Relaxed structures: P4/mmm Sr2Nb5O9(001) on F-43m BeSe(100)

8 cells of Sr2Nb5O9(001) on 10 of BeSe(100), with [1-10] along [02-1]; the film is strained by −1.6% and −1.6% in the plane and +1.0% along its normal. The learned potential PET-MAD placed the film on the substrate, for up to three pairs of terminations. DFT then relaxed up to 6 Å on each side of the interface, with the rest of the substrate held and the rest of the film rigid, and the same atoms of each slab alone.

The interface (70 Be, 40 Nb, 72 O, 70 Se and 16 Sr atoms), relaxed in r2SCAN+rVV10:
268
Lattice="-3.6455 10.9365 0 -10.9365 -3.6455 0 0 0 43.2" pbc="T T F"
Be -9.101 -1.821 7.411
Be -12.747 1.825 7.411
Be -5.456 1.825 7.411
Be -9.101 5.47 7.411
Be -5.456 9.116 7.411
Se -5.467 -0.166 7.486
Se -9.114 0.169 7.486
Se -1.823 0.169 7.486
Se -9.112 3.479 7.486
Se -1.821 3.479 7.486
Se -12.759 3.814 7.486
Se -5.468 3.814 7.486
Se -12.758 7.125 7.486
Se -5.467 7.125 7.486
Se -9.114 7.46 7.486
Be -10.935 -3.645 8.822
Be -10.936 -0.004 8.825
Be -7.29 0 8.822
Be -3.645 -0.004 8.825
Be -10.935 3.646 8.822
Be -7.29 3.641 8.825
Be -3.644 3.646 8.822
Be -10.936 7.287 8.825
Be -7.29 7.291 8.822
Be -3.645 7.287 8.825
Se -10.93 -1.826 10.132
Se -7.296 -1.824 10.128
Se -10.942 1.822 10.128
Se -7.284 1.82 10.132
Se -3.651 1.822 10.128
Se -10.93 5.465 10.132
Se -7.296 5.467 10.128
Se -3.639 5.465 10.132
Se -7.284 9.111 10.132
Se -3.651 9.113 10.128
Be -9.113 -1.823 11.417
Be -5.468 -1.822 11.407
Be -9.114 1.823 11.407
Be -5.468 1.823 11.417
Be -1.823 1.823 11.407
Be -12.759 5.469 11.407
Be -9.113 5.468 11.417
Be -5.468 5.469 11.407
Be -1.822 5.468 11.417
Be -5.468 9.114 11.417
Se -9.114 0 12.691
Se -5.468 0 12.691
Se -1.823 0 12.691
Se -12.759 3.646 12.691
Se -9.114 3.645 12.691
Se -5.468 3.646 12.691
Se -1.823 3.646 12.691
Se -12.759 7.291 12.691
Se -9.114 7.291 12.691
Se -5.468 7.291 12.691
Be -10.937 0 13.98
Be -7.291 0 13.98
Be -3.646 0 13.98
Be 0 0 13.98
Be -10.937 3.646 13.98
Be -7.291 3.646 13.98
Be -3.646 3.646 13.98
Be -10.937 7.291 13.98
Be -7.291 7.291 13.98
Be -3.646 7.291 13.98
Se -10.937 -1.823 15.269
Se -7.291 -1.823 15.269
Se -10.937 1.823 15.269
Se -7.291 1.823 15.269
Se -3.646 1.823 15.269
Se -10.937 5.468 15.269
Se -7.291 5.468 15.269
Se -3.646 5.468 15.269
Se -7.291 9.114 15.269
Se -3.646 9.114 15.269
Be -9.114 -1.823 16.558
Be -5.468 -1.823 16.558
Be -9.114 1.823 16.558
Be -5.468 1.823 16.558
Be -1.823 1.823 16.558
Be -12.759 5.468 16.558
Be -9.114 5.468 16.558
Be -5.468 5.468 16.558
Be -1.823 5.468 16.558
Be -5.468 9.114 16.558
Se -9.114 0 17.847
Se -5.468 0 17.847
Se -1.823 0 17.847
Se -12.759 3.646 17.847
Se -9.114 3.645 17.847
Se -5.468 3.646 17.847
Se -1.823 3.646 17.847
Se -12.759 7.291 17.847
Se -9.114 7.291 17.847
Se -5.468 7.291 17.847
Be -7.282 0.004 19.12
Be -3.644 0.007 19.13
Be 0 0.002 19.142
Be -10.945 3.639 19.143
Be -3.635 3.644 19.127
Be -7.293 3.652 19.086
Be -10.943 7.271 19.14
Be -7.305 7.283 19.119
Be -3.634 7.315 19.15
Be -10.941 -0.006 19.174
Se -7.3 -1.829 20.397
Se -3.623 1.828 20.438
Se -7.279 1.862 20.359
Se -7.303 5.436 20.367
Se -3.603 5.465 20.398
Se -7.315 9.111 20.392
Se -10.93 -1.864 20.469
Se -10.916 1.846 20.464
Se -10.97 5.444 20.462
Se -3.672 9.155 20.464
Be -5.463 5.528 21.615
Be -9.085 -1.751 21.742
Be -5.486 -1.809 21.66
Be -12.746 1.81 21.741
Be -9.028 1.816 21.714
Be -5.483 1.885 21.651
Be -9.111 5.397 21.683
Be -5.532 9.052 21.728
Be -1.811 1.773 21.764
Be -12.812 5.47 21.773
Se -5.801 0.09 22.87
Se -5.319 3.758 22.949
Se -8.855 7.218 22.904
Se -9.018 0.057 23.002
Se -1.778 3.562 23.046
Se -5.602 7.23 22.954
Se -2.058 -0.135 23.105
Se -9.001 3.6 23.092
Se -12.837 3.666 23.06
Se -12.618 7.388 23.086
Be -3.831 6.655 23.891
Be -4.085 0.106 23.993
Be -10.828 0.455 23.96
Be -10.623 7.129 23.96
Be -7.091 4.221 24.076
O -6.724 5.08 25.395
O -3.778 6.235 25.429
O -4.494 -0.047 25.52
O -10.988 0.805 25.497
O -10.309 7.134 25.527
O -7.427 -1.111 25.649
Nb -6.529 0.687 25.613
Nb -4.726 4.301 25.629
Nb -8.365 6.411 25.613
O -7.366 8.151 25.631
Nb -8.549 -2.817 25.737
O -10.277 -1.918 25.719
O -8.253 1.741 25.667
O -5.612 2.512 25.686
Nb -1.151 2.628 25.711
Nb -10.009 2.748 25.652
O -2.947 3.475 25.747
Nb -13.621 4.425 25.715
O -4.522 8.963 25.721
Nb -6.251 9.869 25.716
O -1.927 0.816 25.83
O -11.862 3.497 25.767
O -9.285 4.58 25.77
O -12.862 6.231 25.807
Nb -6.51 5.326 27.603
Nb -3.775 6.234 27.608
Nb -7.408 -1.024 27.709
Nb -4.671 -0.13 27.653
Nb -11.06 0.788 27.65
Nb -8.323 1.699 27.725
Nb -5.595 2.585 27.73
O -5.585 7.143 27.734
Nb -10.145 7.172 27.691
Nb -7.41 8.058 27.685
O -9.23 8.99 27.743
Nb -10.162 -1.936 27.797
O -9.243 -0.117 27.783
Nb -1.949 0.769 27.846
O -3.771 1.686 27.835
Nb -11.953 3.516 27.795
O -7.41 3.521 27.803
Nb -2.872 3.524 27.783
Nb -9.238 4.432 27.788
O -1.946 5.342 27.758
Nb -12.878 6.258 27.839
Nb -4.661 8.971 27.791
O -11.054 5.354 27.86
O -3.766 10.808 27.895
Nb -6.497 0.778 29.747
Nb -4.693 4.434 29.735
Nb -8.32 6.256 29.737
Nb -10.14 2.6 29.764
Nb -1.037 2.622 29.776
O -6.5 5.348 29.811
O -3.781 6.245 29.819
Nb -11.963 8.085 29.77
Nb -2.856 8.053 29.77
Nb -6.509 9.884 29.762
O -7.402 -1.039 29.901
O -4.688 -0.143 29.855
O -11.058 0.787 29.851
O -8.321 1.687 29.916
O -5.596 2.608 29.916
O -2.861 3.536 29.946
O -10.134 7.181 29.869
O -7.413 8.066 29.881
O -10.14 -1.928 29.955
O -1.959 0.785 29.994
O -11.975 3.494 29.961
O -9.226 4.431 29.954
O -12.871 6.247 29.986
O -4.688 8.957 29.951
Sr -9.232 -0.122 31.659
Sr -3.763 1.7 31.659
Sr -7.409 3.523 31.659
Sr -11.054 5.346 31.659
Sr -1.94 5.346 31.659
Sr -5.586 7.169 31.659
Sr -9.232 8.991 31.659
Sr -3.763 10.814 31.659
O -6.506 0.776 31.874
O -10.151 2.599 31.874
O -1.038 2.599 31.874
O -4.683 4.421 31.874
O -8.328 6.244 31.874
O -11.974 8.067 31.874
O -2.86 8.067 31.874
O -6.506 9.89 31.874
O -10.147 -1.944 33.845
O -7.415 -1.039 33.846
O -4.678 -0.122 33.845
O -11.061 0.784 33.846
Nb -6.503 0.788 33.838
O -1.947 0.784 33.846
O -8.324 1.701 33.845
Nb -10.148 2.611 33.838
O -5.593 2.606 33.846
Nb -1.034 2.611 33.838
O -11.969 3.524 33.845
O -2.856 3.524 33.845
O -9.238 4.429 33.846
Nb -4.68 4.434 33.838
O -6.501 5.347 33.845
O -12.883 6.252 33.846
Nb -8.325 6.256 33.838
O -3.77 6.252 33.846
O -10.146 7.169 33.845
Nb -11.971 8.079 33.838
O -7.415 8.075 33.846
Nb -2.857 8.079 33.838
O -4.678 8.992 33.845
Nb -6.503 9.902 33.838
Sr -9.233 -0.109 35.52
Sr -3.765 1.714 35.52
Sr -7.41 3.537 35.52
Sr -11.056 5.359 35.52
Sr -1.942 5.359 35.52
Sr -5.587 7.182 35.52
Sr -9.233 9.005 35.52
Sr -3.765 10.828 35.52
O -6.509 0.759 35.812
O -10.154 2.582 35.812
O -1.04 2.582 35.812
O -4.686 4.405 35.812
O -8.331 6.227 35.812
O -11.977 8.05 35.812
O -2.863 8.05 35.812
O -6.509 9.873 35.812

The strained slab of P4/mmm Sr2Nb5O9(001) alone (40 Nb, 72 O and 16 Sr atoms), relaxed in r2SCAN+rVV10:
128
Lattice="-3.6455 10.9365 0 -10.9365 -3.6455 0 0 0 24" pbc="T T F"
O -10.156 -1.955 6.934
O -7.422 -1.044 6.934
O -4.688 -0.133 6.934
O -11.067 0.779 6.935
O -1.954 0.779 6.934
O -8.333 1.69 6.934
O -5.599 2.601 6.934
O -11.979 3.513 6.934
O -2.865 3.513 6.934
O -9.245 4.424 6.935
O -6.511 5.336 6.934
O -12.89 6.247 6.934
O -3.776 6.247 6.934
O -10.156 7.159 6.934
O -7.422 8.07 6.934
O -4.688 8.981 6.934
Nb -6.511 0.779 7.027
Nb -10.156 2.602 7.028
Nb -1.042 2.602 7.027
Nb -4.688 4.424 7.027
Nb -8.333 6.247 7.027
Nb -11.979 8.07 7.027
Nb -2.865 8.07 7.027
Nb -6.511 9.893 7.028
Nb -10.156 -1.955 8.999
Nb -7.422 -1.044 8.999
Nb -4.688 -0.133 8.999
Nb -11.067 0.779 8.999
Nb -1.953 0.779 8.999
Nb -8.333 1.69 8.999
Nb -5.599 2.602 8.999
Nb -11.979 3.513 8.999
Nb -2.865 3.513 8.999
Nb -9.244 4.424 8.999
Nb -6.51 5.335 8.999
Nb -12.89 6.247 8.999
Nb -3.776 6.247 8.999
Nb -10.156 7.158 8.999
Nb -7.422 8.07 8.999
Nb -4.687 8.981 8.999
O -9.245 -0.133 9.099
O -3.776 1.69 9.099
O -7.422 3.513 9.099
O -11.067 5.336 9.099
O -1.954 5.336 9.099
O -5.599 7.158 9.099
O -9.245 8.981 9.099
O -3.776 10.804 9.099
Nb -6.511 0.778 11.042
Nb -10.156 2.601 11.042
Nb -1.042 2.601 11.042
Nb -4.688 4.423 11.042
Nb -8.334 6.246 11.042
Nb -11.979 8.069 11.042
Nb -2.865 8.069 11.042
Nb -6.511 9.892 11.042
O -10.156 -1.955 11.189
O -7.422 -1.045 11.189
O -4.687 -0.132 11.189
O -11.068 0.778 11.189
O -1.954 0.778 11.189
O -8.333 1.69 11.189
O -5.599 2.6 11.189
O -11.978 3.513 11.189
O -2.865 3.513 11.189
O -9.245 4.423 11.189
O -6.51 5.336 11.189
O -12.89 6.246 11.189
O -3.777 6.246 11.189
O -10.156 7.159 11.189
O -7.422 8.069 11.189
O -4.687 8.981 11.189
Sr -9.241 -0.127 12.932
Sr -3.772 1.696 12.932
Sr -7.418 3.519 12.932
Sr -11.063 5.341 12.932
Sr -1.95 5.341 12.932
Sr -5.595 7.164 12.932
Sr -9.241 8.987 12.932
Sr -3.772 10.81 12.932
O -6.515 0.771 13.147
O -10.16 2.594 13.147
O -1.047 2.594 13.147
O -4.692 4.417 13.147
O -8.338 6.24 13.147
O -11.983 8.062 13.147
O -2.869 8.062 13.147
O -6.515 9.885 13.147
O -10.156 -1.949 15.118
O -7.424 -1.044 15.119
O -4.687 -0.126 15.118
O -11.07 0.779 15.119
Nb -6.512 0.784 15.111
O -1.956 0.779 15.119
O -8.333 1.697 15.118
Nb -10.157 2.606 15.111
O -5.602 2.602 15.119
Nb -1.044 2.606 15.111
O -11.978 3.519 15.118
O -2.865 3.519 15.118
O -9.247 4.425 15.119
Nb -4.689 4.429 15.111
O -6.51 5.342 15.118
O -12.893 6.247 15.119
O -3.779 6.247 15.119
Nb -8.335 6.252 15.111
O -10.156 7.165 15.118
Nb -11.98 8.075 15.111
O -7.424 8.07 15.119
Nb -2.866 8.075 15.111
O -4.687 8.988 15.118
Nb -6.512 9.897 15.111
Sr -9.242 -0.113 16.793
Sr -3.774 1.709 16.793
Sr -7.419 3.532 16.793
Sr -11.065 5.355 16.793
Sr -1.951 5.355 16.793
Sr -5.596 7.178 16.793
Sr -9.242 9 16.793
Sr -3.774 10.823 16.793
O -6.518 0.755 17.085
O -10.163 2.577 17.085
O -1.049 2.577 17.085
O -4.695 4.4 17.085
O -8.34 6.223 17.085
O -11.986 8.046 17.085
O -2.872 8.046 17.085
O -6.518 9.868 17.085

The interface (70 Be, 40 Nb, 72 O, 70 Se and 16 Sr atoms), relaxed in r2SCAN+rVV10:
268
Lattice="-3.6455 10.9365 0 -10.9365 -3.6455 0 0 0 44.8" pbc="T T F"
Se -5.472 -0.001 6.923
Se -9.117 3.645 6.923
Se -1.826 3.645 6.923
Se -12.763 7.29 6.923
Se -5.472 7.29 6.923
Be -11.416 -0.001 8.473
Be -6.823 -0.001 8.471
Be -4.125 -0.001 8.473
Be -10.468 3.644 8.471
Be -7.77 3.645 8.473
Be -3.177 3.644 8.471
Be -14.114 7.29 8.471
Be -11.416 7.29 8.473
Be -6.823 7.29 8.471
Be -4.125 7.29 8.473
Se -10.936 -1.824 9.628
Se -7.295 -1.823 9.629
Se -10.94 1.822 9.629
Se -7.291 1.821 9.628
Se -3.649 1.822 9.629
Se -10.936 5.466 9.628
Se -7.295 5.468 9.629
Se -3.645 5.466 9.628
Se -7.291 9.112 9.628
Se -3.649 9.113 9.629
Be -9.116 -1.798 10.929
Be -12.761 1.847 10.929
Be -9.115 1.795 10.925
Be -5.47 1.847 10.929
Be -1.824 1.795 10.925
Be -12.761 5.441 10.925
Be -5.47 5.441 10.925
Be -9.116 5.493 10.929
Be -9.115 9.086 10.925
Be -5.47 9.138 10.929
Se -9.113 0 12.219
Se -5.468 -0.004 12.196
Se -1.822 0 12.219
Se -12.758 3.645 12.219
Se -9.113 3.642 12.196
Se -5.468 3.645 12.219
Se -1.822 3.642 12.196
Se -12.758 7.287 12.196
Se -9.113 7.291 12.219
Se -5.468 7.287 12.196
Be -10.937 0 13.486
Be -7.291 0 13.486
Be -3.646 0 13.486
Be 0 0 13.486
Be -10.937 3.646 13.486
Be -7.291 3.646 13.486
Be -3.646 3.646 13.486
Be -10.937 7.291 13.486
Be -7.291 7.291 13.486
Be -3.646 7.291 13.486
Se -10.937 -1.823 14.775
Se -7.291 -1.823 14.775
Se -10.937 1.823 14.775
Se -7.291 1.823 14.775
Se -3.646 1.823 14.775
Se -10.937 5.468 14.775
Se -7.291 5.468 14.775
Se -3.646 5.468 14.775
Se -7.291 9.114 14.775
Se -3.646 9.114 14.775
Be -9.114 -1.823 16.064
Be -5.468 -1.823 16.064
Be -9.114 1.823 16.064
Be -5.468 1.823 16.064
Be -1.823 1.823 16.064
Be -12.759 5.468 16.064
Be -9.114 5.468 16.064
Be -5.468 5.468 16.064
Be -1.823 5.468 16.064
Be -5.468 9.114 16.064
Se -9.114 0 17.353
Se -5.468 0 17.353
Se -1.823 0 17.353
Se -12.759 3.646 17.353
Se -9.114 3.645 17.353
Se -5.468 3.646 17.353
Se -1.823 3.646 17.353
Se -12.759 7.291 17.353
Se -9.114 7.291 17.353
Se -5.468 7.291 17.353
Be -10.937 0 18.642
Be -7.291 0 18.642
Be -3.646 0 18.642
Be 0 0 18.642
Be -10.937 3.646 18.642
Be -7.291 3.646 18.642
Be -3.646 3.646 18.642
Be -10.937 7.291 18.642
Be -7.291 7.291 18.642
Be -3.646 7.291 18.642
Se -10.941 -1.823 19.935
Se -7.291 -1.824 19.906
Se -10.944 1.83 19.924
Se -7.295 1.837 19.937
Se -3.642 1.829 19.919
Se -10.933 5.454 19.939
Se -7.284 5.462 19.921
Se -7.283 9.113 19.935
Se -3.646 9.107 19.921
Se -3.645 5.469 19.961
Be -9.096 -1.823 21.192
Be -5.484 -1.827 21.189
Be -1.841 1.836 21.216
Be -9.138 1.853 21.216
Be -5.455 1.853 21.209
Be -12.771 5.437 21.219
Be -9.09 5.438 21.215
Be -5.446 9.102 21.217
Be -12.74 1.832 21.258
Be -5.487 5.46 21.252
Se -9.089 0.013 22.468
Se -5.464 0.016 22.457
Se -1.817 0.003 22.526
Se -1.785 3.64 22.545
Se -12.761 7.275 22.47
Se -9.14 7.274 22.468
Se -5.5 7.295 22.543
Se -9.114 3.646 22.584
Se -5.462 3.637 22.563
Se -12.762 3.653 22.575
Be -10.907 -3.171 23.589
Be -10.872 -0.501 23.586
Be -3.67 -0.462 23.574
Be -7.273 0.494 23.568
Be -7.275 3.013 23.625
Be -10.947 4.29 23.635
Be -3.614 4.262 23.585
Be -3.676 6.659 23.588
Be -10.952 6.78 23.579
Be -7.354 7.795 23.573
Se -10.643 -1.843 25.189
Se -7.588 9.145 25.166
Se -7.29 1.697 25.314
Se -3.662 5.456 25.341
Se -10.915 5.593 25.341
Sr -9.767 1.716 27.541
Sr -13.202 3.49 27.619
Sr -6.237 -0.217 27.69
O -3.457 0.686 27.747
Sr -4.921 3.793 27.734
Sr -8.392 5.596 27.668
Sr -11.877 7.539 27.73
O -8.799 -0.868 27.791
O -12.247 1.153 27.808
O -5.911 6.2 27.807
O -9.344 8.251 27.791
Sr -6.256 9.215 27.85
O -3.904 10.257 27.754
Sr -1.058 1.759 27.877
O -7.495 3.279 27.89
O -10.697 4.007 27.905
O -5.572 1.718 29.404
O -12.771 5.388 29.381
O -3.578 5.6 29.401
O -2.872 2.834 29.457
Nb -3.676 0.952 29.63
Nb -1.809 4.585 29.634
O -10.12 6.398 29.582
Nb -5.455 6.393 29.637
O -4.64 8.26 29.586
Nb -3.599 10.025 29.62
O -9.86 -2.767 29.655
O -4.466 -0.953 29.717
Nb -9.103 -0.872 29.691
O -8.384 1.075 29.653
Nb -7.322 2.796 29.727
Nb -10.905 4.537 29.728
Nb -9.11 8.216 29.706
O -7.215 -1.669 29.84
O -10.99 -0.176 29.761
O -7.357 7.241 29.772
O -1.771 0.139 29.88
O -6.163 4.484 29.943
O -11.835 2.73 30.019
O -9.047 3.805 30.106
O -3.744 1.047 31.604
O -1.931 4.463 31.614
O -5.38 6.468 31.625
O -3.537 9.967 31.603
O -9.077 -0.847 31.658
O -7.157 2.612 31.67
O -11.074 4.741 31.667
O -9.156 8.154 31.665
Sr -6.377 0.02 31.827
Sr -10.005 1.831 31.785
Sr -0.915 1.857 31.813
Sr -8.164 5.534 31.817
Sr -11.826 7.325 31.83
Sr -2.7 7.313 31.819
Sr -6.324 9.129 31.781
Sr -4.555 3.664 31.856
O -10.016 -2.711 33.603
O -7.281 -1.799 33.603
O -4.548 -0.889 33.603
O -10.927 0.023 33.603
O -1.813 0.023 33.603
O -8.193 0.934 33.603
O -5.458 1.846 33.603
O -11.839 2.757 33.603
O -2.725 2.757 33.603
O -9.104 3.669 33.603
O -6.37 4.58 33.603
O -12.749 5.492 33.603
O -3.636 5.492 33.603
O -10.016 6.402 33.603
O -7.281 7.314 33.603
O -4.548 8.225 33.603
Nb -9.103 -0.888 33.739
Nb -3.634 0.934 33.739
Nb -7.28 2.757 33.739
Nb -10.925 4.58 33.739
Nb -1.812 4.58 33.739
Nb -5.457 6.403 33.739
Nb -9.103 8.225 33.739
Nb -3.634 10.048 33.739
O -6.369 0.021 35.653
O -10.015 1.844 35.653
O -0.901 1.844 35.653
O -4.547 3.667 35.653
O -8.192 5.49 35.653
O -11.838 7.312 35.653
O -2.724 7.312 35.653
O -6.369 9.135 35.653
Nb -10.017 -2.714 35.798
Nb -7.277 -1.802 35.797
Nb -4.548 -0.891 35.798
Nb -10.922 0.02 35.797
Nb -1.809 0.02 35.797
Nb -8.194 0.931 35.798
Nb -5.454 1.843 35.797
Nb -11.839 2.754 35.798
Nb -2.726 2.754 35.798
Nb -9.1 3.666 35.797
Nb -6.371 4.577 35.798
Nb -12.745 5.489 35.797
Nb -3.631 5.489 35.797
Nb -10.017 6.4 35.798
Nb -7.277 7.311 35.797
Nb -4.548 8.222 35.798
Nb -9.101 -0.883 37.756
Nb -3.633 0.94 37.756
Nb -7.279 2.763 37.756
Nb -10.924 4.585 37.756
Nb -1.81 4.585 37.756
Nb -5.456 6.408 37.756
Nb -9.101 8.231 37.756
Nb -3.633 10.054 37.756
O -10.015 -2.71 37.873
O -7.279 -1.796 37.873
O -4.547 -0.887 37.873
O -10.925 0.026 37.873
O -1.811 0.026 37.873
O -8.192 0.936 37.873
O -5.457 1.849 37.873
O -11.838 2.759 37.873
O -2.724 2.759 37.873
O -9.102 3.672 37.873
O -6.369 4.581 37.873
O -12.748 5.495 37.873
O -3.634 5.495 37.873
O -10.015 6.404 37.873
O -7.279 7.317 37.873
O -4.547 8.227 37.873

The strained slab of P4/mmm Sr2Nb5O9(001) alone (40 Nb, 72 O and 16 Sr atoms), relaxed in r2SCAN+rVV10:
128
Lattice="-3.6455 10.9365 0 -10.9365 -3.6455 0 0 0 24" pbc="T T F"
O -9.371 -0.743 6.942
O -3.917 1.073 6.94
O -7.011 2.616 6.944
O -1.526 4.444 6.942
O -11.19 4.713 6.943
O -5.736 6.532 6.942
O -8.828 8.075 6.942
O -3.346 9.901 6.94
Sr -6.304 0.159 7.184
Sr -10.075 1.711 7.185
Sr -0.826 1.986 7.181
Sr -4.617 3.53 7.183
Sr -8.124 5.621 7.185
Sr -11.896 7.171 7.184
Sr -2.647 7.447 7.183
Sr -6.437 8.991 7.181
O -1.808 0.022 8.644
O -7.276 -1.801 8.656
O -9.099 3.667 8.666
O -3.63 5.49 8.653
O -10.009 -2.715 8.863
Nb -9.088 -0.898 8.883
O -4.541 -0.893 8.864
O -8.191 0.933 8.878
Nb -3.619 0.925 8.878
O -11.831 2.753 8.873
Nb -7.288 2.76 8.887
O -2.723 2.756 8.864
Nb -10.911 4.571 8.886
O -6.363 4.575 8.871
Nb -1.821 4.582 8.882
O -10.014 6.401 8.876
Nb -5.442 6.393 8.881
Nb -9.112 8.228 8.883
O -4.546 8.223 8.865
Nb -3.644 10.051 8.878
O -10.925 0.016 9.092
O -5.456 1.84 9.091
O -12.746 5.484 9.091
O -7.278 7.309 9.092
O -8.992 -0.948 10.838
O -3.521 0.877 10.834
O -7.382 2.809 10.841
O -10.815 4.524 10.841
O -1.918 4.63 10.837
O -5.344 6.347 10.837
O -9.206 8.279 10.838
O -3.74 10.101 10.834
Sr -6.362 0.022 11.079
Sr -10.011 1.839 11.078
Sr -0.894 1.845 11.08
Sr -4.543 3.661 11.079
Sr -8.185 5.49 11.079
Sr -11.834 7.307 11.079
Sr -2.717 7.313 11.079
Sr -6.366 9.13 11.079
O -10.01 -2.715 12.809
O -7.276 -1.803 12.808
O -4.542 -0.892 12.809
O -10.921 0.02 12.808
O -1.807 0.02 12.808
O -8.187 0.93 12.809
O -5.453 1.842 12.808
O -11.833 2.753 12.809
O -2.719 2.753 12.809
O -9.098 3.665 12.808
O -6.365 4.576 12.809
O -12.744 5.488 12.808
O -3.63 5.488 12.808
O -10.01 6.399 12.809
O -7.276 7.311 12.808
O -4.542 8.221 12.809
Nb -9.097 -0.892 12.945
Nb -3.629 0.931 12.945
Nb -7.274 2.753 12.945
Nb -10.92 4.576 12.945
Nb -1.806 4.576 12.945
Nb -5.452 6.399 12.945
Nb -9.097 8.222 12.945
Nb -3.629 10.044 12.945
O -6.364 0.018 14.859
O -10.009 1.84 14.859
O -0.895 1.84 14.859
O -4.541 3.663 14.859
O -8.187 5.486 14.859
O -11.832 7.309 14.859
O -2.718 7.309 14.859
O -6.364 9.131 14.859
Nb -10.011 -2.718 15.004
Nb -7.271 -1.806 15.003
Nb -4.543 -0.895 15.004
Nb -10.917 0.017 15.003
Nb -1.803 0.017 15.003
Nb -8.188 0.927 15.004
Nb -5.449 1.839 15.003
Nb -11.834 2.75 15.004
Nb -2.72 2.75 15.004
Nb -9.094 3.662 15.003
Nb -6.366 4.573 15.004
Nb -12.74 5.485 15.003
Nb -3.626 5.485 15.003
Nb -10.011 6.396 15.004
Nb -7.271 7.308 15.003
Nb -4.543 8.219 15.004
Nb -9.096 -0.887 16.962
Nb -3.627 0.936 16.962
Nb -7.273 2.759 16.962
Nb -10.918 4.582 16.962
Nb -1.805 4.582 16.962
Nb -5.45 6.404 16.962
Nb -9.096 8.227 16.962
Nb -3.627 10.05 16.962
O -10.009 -2.713 17.079
O -7.274 -1.8 17.078
O -4.541 -0.891 17.079
O -10.919 0.023 17.078
O -1.806 0.023 17.078
O -8.187 0.932 17.079
O -5.451 1.845 17.078
O -11.832 2.755 17.079
O -2.718 2.755 17.079
O -9.097 3.668 17.078
O -6.364 4.578 17.079
O -12.742 5.491 17.078
O -3.628 5.491 17.078
O -10.009 6.4 17.079
O -7.274 7.314 17.078
O -4.541 8.223 17.079
